Relaxed crystal structures

Fe5CoGa2 (Pbam), relaxed in r2SCAN:
{"group": "Pbam", "cell": {"a": 5.16, "b": 10.329, "c": 3.623}, "sites": [["Fe", "2a", 0, 0, 0], ["Fe", "4g", 0.0059, 0.253, 0], ["Fe", "4h", 0.2467, 0.8754, 0.5], ["Co", "2c", 0, 0.5, 0], ["Ga", "4h", 0.2473, 0.625, 0.5]]}

Fe5CoGa2 (P-4m2), relaxed in r2SCAN:
{"group": "P-4m2", "cell": {"a": 3.933, "c": 6.188}, "sites": [["Co", "1a", 0, 0, 0], ["Fe", "1b", 0.5, 0.5, 0], ["Fe", "1c", 0.5, 0.5, 0.5], ["Fe", "1d", 0, 0, 0.5], ["Fe", "2g", 0, 0.5, 0.2433], ["Ga", "2g", 0, 0.5, 0.7562]]}

Fe7Ga3 (C2/m), relaxed in r2SCAN:
{"group": "C2/m", "cell": {"a": 13.965, "b": 4.285, "c": 10.1, "beta": 125.17}, "sites": [["Ga", "2a", 0, 0, 0], ["Ga", "2c", 0, 0, 0.5], ["Ga", "4i", 0.2033, 0, 0.3061], ["Ga", "4i", 0.397, 0, 0.1049], ["Fe", "4i", -0.0004, 0, 0.2489], ["Fe", "4i", 0.2003, 0, 0.8008], ["Fe", "4i", 0.1975, 0, 0.0485], ["Fe", "4i", 0.1989, 0, 0.5499], ["Fe", "4i", 0.4, 0, 0.6025], ["Fe", "4i", 0.4018, 0, 0.8542], ["Fe", "4i", 0.4006, 0, 0.3535]]}
